Relaxed surfaces of Ni31Si12 (P321)

Miller indices refer to the conventional cell with roughly a = 6.7 Å, c = 12.3 Å. A slab's termination, or an adsorbate's site, needn't be the most stable one. Unless it was free, the lattice is the bulk crystal's, which may come from another functional.

A (0001) slab (31 Ni and 12 Si atoms), relaxed in r2SCAN with the first 17 atoms held:
43
Lattice="6.5958 0 0 -3.2979 5.7121 0 0 0 24.9392" pbc="T T F"
Ni -0.959 2.043 10.532
Ni 2.008 3.86 10.532
Ni -1.049 5.521 10.532
Si 0 0 10.679
Si 3.298 1.904 10.9
Si 0 3.808 11.485
Ni 4.511 0.208 11.835
Ni 1.223 1.701 11.835
Ni 4.16 3.803 11.835
Ni 0 0 13.059
Ni -0.839 2.358 13.082
Ni 1.675 3.807 13.082
Ni -0.837 5.26 13.082
Ni 3.298 1.904 13.353
Si 4.499 0 14.24
Si 1.049 1.816 14.24
Si -2.249 3.896 14.24
Ni 0.74 2.443 7.064
Ni -1.552 3.849 7.064
Ni 0.812 5.132 7.064
Ni 3.298 1.904 7.601
Si 2.249 0.004 8.145
Si 5.468 1.945 8.145
Si 2.177 3.763 8.145
Ni 0 0 8.259
Ni 0 3.808 9.058
Ni 4.368 0.322 9.325
Ni 1.393 1.769 9.325
Ni 4.133 3.622 9.325
Ni 0 3.808 15.125
Ni 0 0 15.41
Ni 2.476 0.467 15.384
Ni 4.954 1.911 15.384
Ni 2.464 3.335 15.384
Ni 0.919 1.895 16.705
Ni -2.116 3.968 16.705
Ni 1.197 5.561 16.705
Si 3.298 1.904 17.057
Si 0 3.808 17.513
Si 0 0 17.725
Ni 2.257 0.091 17.866
Ni 5.388 1.909 17.866
Ni 2.248 3.712 17.866

A (10-10) slab (62 Ni and 24 Si atoms), relaxed in r2SCAN with the first 30 atoms held:
86
Lattice="6.5958 0 0 0 12.1564 0 0 0 24.1554" pbc="T T F"
Ni 2.459 7.237 9.8
Ni 5.757 4.919 10.797
Ni 5.637 2.369 11.112
Ni 0.816 10.984 11.051
Si 5.439 0 11.15
Ni 4.973 7.237 11.249
Ni 0.862 8.484 11.245
Si 3.298 2.737 11.251
Ni 3.298 5.191 11.251
Si 1.049 6.078 11.338
Si 3.298 8.833 11.251
Ni 5.306 9.787 11.303
Ni 3.298 11.343 11.251
Ni 1.414 1.172 11.396
Ni 1.223 3.673 11.453
Ni 2.461 7.237 12.702
Ni 4.366 1.172 12.809
Ni 4.511 3.673 12.946
Ni 2.249 9.787 12.963
Ni 0 0 13.155
Si 2.315 0 13.155
Si 0 2.517 13.155
Ni 0 4.896 13.155
Si 4.499 6.078 13.155
Ni 0 7.26 13.155
Si 0 9.64 13.155
Ni 2.249 2.369 13.346
Ni 4.511 8.484 13.363
Ni 4.366 10.984 13.5
Ni 2.461 4.919 13.607
Ni 1.266 1.185 7.337
Ni 1.133 3.603 7.332
Ni 5.662 7.341 7.299
Ni 5.621 9.817 7.271
Si 5.878 12.085 7.333
Ni 3.547 0.07 7.418
Si 3.195 2.487 7.423
Si 3.312 9.644 7.425
Ni 3.22 4.877 7.469
Si 1.191 6.149 7.451
Ni 3.276 7.271 7.452
Ni 5.423 2.151 7.586
Ni 1.296 10.937 7.598
Ni 1.202 8.466 7.659
Ni 5.807 4.96 7.913
Si 4.342 6.082 9.217
Ni 4.512 8.518 9.16
Ni 4.786 11.014 9.202
Si 6.503 3.27 9.27
Ni 4.158 3.653 9.299
Si 0.026 9.436 9.331
Ni 6.581 0.806 9.364
Ni 1.972 2.395 9.377
Ni 1.603 4.911 9.362
Ni 0.009 6.976 9.42
Si 2.155 12.142 9.368
Ni 2.342 9.798 9.49
Ni 4.083 1.172 9.621
Ni 1.217 8.49 14.858
Ni 1.402 11.001 14.915
Ni 5.26 2.366 14.956
Ni 4.92 4.911 15.027
Si 1.035 6.092 14.973
Ni 3.279 6.971 15.025
Ni 3.256 0.831 15.078
Si 3.223 3.286 15.124
Ni 0.859 3.657 15.071
Si 3.302 9.402 15.057
Si 5.435 0 15.177
Ni 5.647 9.778 15.207
Ni 0.765 1.173 15.349
Ni 5.755 7.255 15.515
Ni 2.431 4.971 16.47
Ni 4.05 11.017 16.605
Ni 2.235 2.342 16.932
Ni 6.528 5.18 16.855
Ni 1.727 7.308 16.922
Ni 4.181 8.44 16.948
Si 2.123 12.154 16.936
Ni 4.715 1.252 17.04
Si 6.5 2.803 16.955
Si 4.314 6.105 16.976
Si 6.569 8.845 17.03
Ni 2.032 9.773 16.974
Ni 6.582 11.263 16.956
Ni 4.421 3.71 17.093

A (10-12) slab (93 Ni and 36 Si atoms), relaxed in r2SCAN with the first 45 atoms held:
129
Lattice="6.5958 0 0 0 16.6821 0 0 0 26.0864" pbc="T T F"
Ni 0 14.149 10.771
Ni 5.306 0.576 11.153
Ni 4.52 8.788 11.238
Si 1.049 12.044 11.286
Si 2.141 3.574 11.423
Ni 2.459 10.146 11.613
Ni 5.547 6.542 11.724
Si 3.298 6.781 11.685
Ni 0.816 1.621 11.789
Ni 4.511 14.898 11.761
Ni 0 4.236 11.907
Ni 3.298 12.631 11.957
Ni 0 10.033 12.129
Ni 3.298 1.746 12.18
Ni 4.114 4.36 12.298
Ni 1.213 7.766 12.326
Si 0 15.883 12.401
Ni 2.249 16.121 12.363
Ni 5.757 12.518 12.474
Si 5.439 2.408 12.664
Si 4.347 10.62 12.801
Ni 1.223 13.876 12.849
Ni 2.008 5.405 12.934
Ni 3.298 8.515 13.315
Ni 1.675 11.525 13.53
Ni 1.414 3.093 13.646
Si 0 6.064 13.625
Si 3.298 14.418 13.638
Ni 4.366 16.626 13.573
Ni 5.759 8.222 13.661
Ni 4.16 6.315 13.869
Ni 5.637 14.591 13.991
Ni 0 1.035 14.125
Si 2.315 1.035 14.125
Si 1.201 9.376 14.125
Ni 5.637 4.161 14.259
Ni 4.16 12.436 14.38
Si 3.298 4.334 14.612
Ni 5.759 10.53 14.589
Si 0 12.688 14.624
Ni 1.414 15.659 14.603
Ni 4.366 2.126 14.676
Ni 1.675 7.227 14.719
Ni 3.298 10.237 14.934
Ni 2.008 13.347 15.315
Si 4.468 15.811 7.286
Si 5.334 7.437 7.393
Ni 1.389 12.669 7.368
Ni 1.771 4.349 7.544
Ni 2.194 10.387 7.579
Si 6.582 10.792 7.622
Ni 5.702 13.913 7.613
Ni 1.385 1.945 7.717
Ni 4.145 5.412 7.656
Ni 3.286 8.239 7.775
Ni 6.591 16.507 7.868
Ni 5.742 3.396 8.004
Ni 0.782 8.241 8.041
Si 3.501 3.096 8.068
Ni 4.449 11.682 8.098
Ni 3.29 13.973 8.08
Ni 6.56 5.771 8.19
Ni 2.491 16.368 8.262
Si 2.178 6.404 8.395
Ni 4.49 1.101 8.548
Si 1.038 14.577 8.594
Ni 5.313 9.297 8.751
Ni 6.562 12.387 9.237
Si 6.569 1.588 9.408
Si 3.296 9.964 9.435
Ni 4.503 6.945 9.542
Ni 2.486 12.094 9.526
Ni 5.008 15.463 9.454
Ni 0.825 3.731 9.602
Ni 0.85 10.17 9.74
Ni 2.466 1.906 9.817
Ni 3.198 4.757 9.832
Si 5.504 4.953 10.001
Si 4.495 13.282 9.962
Ni 2.289 8.082 10.089
Ni 0.905 16.368 10.216
Ni 4.794 2.849 10.365
Si 6.567 8.181 10.415
Si 3.279 16.611 10.443
Ni 1.107 6.002 10.502
Ni 4.947 11.12 10.545
Ni 2.438 14.423 10.456
Ni 1.228 4.878 15.372
Si 4.371 8.129 15.462
Si 5.426 16.348 15.606
Si 6.594 2.822 15.826
Ni 5.783 6.276 15.814
Ni 2.282 2.645 15.917
Ni 1.195 10.991 15.927
Ni 4.104 14.426 15.961
Ni 3.292 0.32 16.111
Ni 6.594 8.714 16.14
Ni 3.344 6.132 16.231
Ni 6.564 14.455 16.282
Ni 0.807 0.529 16.396
Ni 4.497 3.848 16.471
Ni 5.51 12.16 16.477
Ni 2.453 8.66 16.585
Si 3.256 11.95 16.585
Si 2.105 15.188 16.864
Si 1.152 6.667 16.952
Ni 4.541 9.915 16.995
Ni 5.225 1.509 17.133
Ni 0.046 4.525 17.416
Ni 2.451 4.429 17.821
Si 6.582 10.497 17.843
Ni 0.888 12.686 17.775
Ni 5.07 7.69 17.882
Ni 4.777 15.862 17.889
Si 3.212 2.238 17.953
Ni 0.891 2.414 18.026
Si 4.626 5.481 18.159
Ni 2.282 10.732 18.192
Ni 3.084 13.634 18.164
Si 5.402 13.729 18.225
Ni 2.279 0.223 18.381
Ni 0.956 8.533 18.465
Si 6.584 0.446 18.634
Ni 2.733 6.769 18.595
Ni 4.583 11.66 18.631
Ni 0.649 14.999 18.603
Si 3.338 8.904 18.75
Ni 5.033 3.335 18.77
Ni 0.194 6.289 18.908

A (10-11) slab (62 Ni and 24 Si atoms), relaxed in r2SCAN with the first 35 atoms held:
86
Lattice="6.5958 0 0 3.2979 13.4316 0 0 0 24.34" pbc="T T F"
Ni 4.16 6.061 10.243
Ni 3.298 2.002 10.446
Si 6.596 6.375 10.397
Ni 3.298 10.929 10.433
Ni 2.008 7.216 10.85
Ni 7.412 11.169 10.766
Ni 5.759 1.831 10.865
Si 1.201 3.072 10.949
Ni 5.759 4.313 11.032
Ni 5.306 12.359 11.047
Ni 4.114 8.407 11.131
Ni 3.298 4.141 11.451
Ni 6.596 8.646 11.464
Si 3.298 13.2 11.5
Ni 4.16 0.083 11.654
Si 8.736 9.426 11.719
Ni 1.675 1.213 12.18
Ni 7.809 5.161 12.16
Ni 5.547 6.51 12.353
Ni 4.712 10.382 12.44
Si 3.298 6.296 12.463
Si 4.347 2.3 12.592
Ni 8.935 11.586 12.692
Ni 6.596 3.065 13.049
Si 6.596 11.86 12.974
Ni 7.664 7.365 13.347
Ni 5.757 0.597 13.492
Ni 4.52 4.525 13.511
Ni 3.298 8.573 13.533
Si 5.612 8.573 13.533
Ni 2.459 3.118 13.575
Ni 4.52 12.621 13.556
Ni 7.664 9.781 13.72
Ni 3.298 0.649 14.018
Si 6.596 5.286 14.093
Ni 4.748 7.373 7.227
Ni 8.782 9.036 7.235
Si 6.512 8.847 7.394
Ni 7.952 12.913 7.414
Ni 2.384 0.698 7.583
Si 7.742 4.724 7.599
Si 6.635 0.844 7.842
Ni 3.262 5.502 7.986
Ni 4.39 9.775 8.14
Ni 7.706 6.966 8.262
Ni 6.647 10.981 8.278
Si 9.013 11.043 8.269
Ni 2.389 2.968 8.375
Ni 5.769 5.427 8.43
Ni 4.577 1.658 8.453
Ni 4.452 12.215 8.585
Ni 6.596 3.075 8.832
Si 3.246 7.708 8.853
Si 4.325 3.826 9.234
Ni 5.631 7.989 9.295
Si 6.605 13.246 9.384
Ni 8.03 9.192 9.463
Ni 8.885 13.041 9.565
Ni 1.211 0.987 9.765
Ni 1.693 4.957 9.782
Si 5.451 10.18 10.136
Ni 2.358 5.571 14.37
Si 1.072 1.394 14.496
Ni 4.662 6.767 14.578
Si 3.312 10.855 14.587
Ni 5.573 10.617 14.705
Ni 4.801 2.546 14.924
Ni 7.8 11.98 14.872
Ni 0.954 3.706 15.443
Si 2.143 7.795 15.423
Si 3.239 4.027 15.733
Ni 6.576 8.546 15.704
Ni 3.31 13.006 15.664
Ni 4.146 8.754 15.948
Si 4.526 0.572 16.048
Ni 5.371 4.741 15.977
Ni 5.731 12.842 15.98
Ni 2.592 1.896 16.061
Ni 7.358 6.145 16.114
Ni 8.589 9.941 16.148
Ni 6.509 1.821 16.38
Ni 3.308 6.184 16.535
Si 6.486 10.751 16.732
Ni 4.15 11.069 16.71
Si 5.378 6.925 16.777
Ni 8.242 12.099 17.21

A (01-12) slab (93 Ni and 36 Si atoms), relaxed in r2SCAN:
129
Lattice="6.5958 0 0 0 16.6821 0 0 0 26.4735" pbc="T T F"
Ni 1.669 9.005 7.245
Ni 3.87 3.916 7.27
Si 3.258 6.033 7.415
Ni 5.457 5.87 7.655
Si 2.131 2.603 7.887
Ni 4.129 8.09 7.942
Ni 4.535 14.073 7.855
Si 6.444 7.878 7.966
Si 1.2 11.091 7.953
Ni 5.588 16.249 8.027
Ni 1.421 4.741 8.057
Ni 2.448 12.926 8.132
Ni 0.003 1.857 8.232
Ni 5.746 10.09 8.246
Ni 0.021 13.042 8.221
Si 3.323 15.914 8.19
Ni 4.158 1.604 8.415
Ni 3.314 10.342 8.445
Ni 1.245 15.08 8.646
Si 5.633 3.865 8.757
Ni 1.872 7.121 8.756
Si 4.555 12.167 9.057
Ni 2.001 0.768 9.208
Ni 3.383 3.736 9.57
Ni 1.205 9.412 9.576
Ni 6.564 5.878 9.762
Ni 4.032 6.299 9.807
Si 6.567 0.144 9.904
Ni 0.943 3.321 10.023
Si 3.297 8.555 10.025
Ni 0.03 11.503 10.03
Ni 3.307 14.205 9.978
Ni 5.792 14.63 9.983
Ni 5.65 8.2 10.068
Ni 4.193 16.542 10.197
Ni 2.518 11.754 10.307
Si 2.056 5.356 10.418
Si 1.097 13.507 10.447
Ni 5.505 2.045 10.484
Ni 4.548 10.375 10.636
Si 3.256 1.876 10.79
Ni 5.081 4.38 11.098
Ni 1.629 15.69 11.05
Ni 1.416 7.501 11.154
Ni 4.899 12.716 11.317
Si 0.018 9.652 11.56
Ni 1.195 1.363 11.667
Si 5.497 6.53 11.718
Ni 2.272 9.688 11.841
Ni 2.391 3.59 12.002
Si 4.396 14.902 11.981
Ni 5.777 0.02 12.098
Ni 4.413 8.465 12.201
Ni 0.929 11.805 12.219
Si 0.047 3.192 12.288
Ni 3.339 5.922 12.312
Ni 3.302 0.302 12.413
Ni 0.826 5.513 12.421
Ni 2.473 13.725 12.397
Si 3.304 11.549 12.487
Ni 0.004 14.191 12.483
Ni 4.536 2.415 12.74
Ni 5.342 10.821 12.991
Ni 0.053 7.824 13.237
Si 2.374 7.824 13.237
Si 1.2 16.165 13.237
Ni 5.342 4.826 13.482
Ni 4.536 13.233 13.733
Ni 0.004 1.456 13.99
Si 3.304 4.098 13.986
Ni 2.473 1.922 14.076
Ni 0.826 10.134 14.053
Ni 3.302 15.345 14.06
Ni 3.339 9.725 14.161
Si 0.047 12.455 14.185
Ni 0.929 3.842 14.254
Ni 4.413 7.182 14.272
Ni 5.777 15.628 14.375
Si 4.396 0.745 14.493
Ni 2.391 12.057 14.472
Ni 2.272 5.959 14.633
Si 5.497 9.118 14.756
Ni 1.195 14.284 14.807
Si 0.018 5.995 14.914
Ni 4.899 2.931 15.156
Ni 1.416 8.147 15.32
Ni 5.081 11.268 15.375
Ni 1.629 16.64 15.423
Si 3.256 13.771 15.684
Ni 4.548 5.273 15.837
Si 1.097 2.14 16.026
Ni 5.505 13.602 15.99
Si 2.056 10.292 16.055
Ni 2.518 3.893 16.167
Ni 4.193 15.788 16.276
Ni 0.03 4.145 16.443
Si 3.297 7.092 16.448
Ni 5.65 7.447 16.405
Ni 5.792 1.017 16.491
Ni 3.307 1.442 16.495
Ni 0.943 12.326 16.45
Si 6.567 15.503 16.57
Ni 4.032 9.348 16.667
Ni 6.564 9.769 16.711
Ni 1.205 6.235 16.898
Ni 3.383 11.911 16.903
Ni 2.001 14.88 17.266
Si 4.555 3.48 17.416
Ni 1.872 8.526 17.718
Si 5.633 11.782 17.716
Ni 1.245 0.567 17.827
Ni 3.314 5.305 18.029
Ni 4.158 14.043 18.058
Ni 5.746 5.557 18.228
Ni 0.003 13.791 18.242
Ni 0.021 2.606 18.253
Ni 2.448 2.721 18.342
Si 3.323 16.416 18.284
Ni 1.421 10.906 18.416
Ni 5.588 16.08 18.447
Si 1.2 4.556 18.52
Ni 4.129 7.557 18.531
Si 6.444 7.77 18.507
Ni 4.535 1.574 18.618
Si 2.131 13.044 18.586
Ni 5.457 9.778 18.819
Si 3.258 9.614 19.059
Ni 1.669 6.642 19.228
Ni 3.87 11.732 19.204
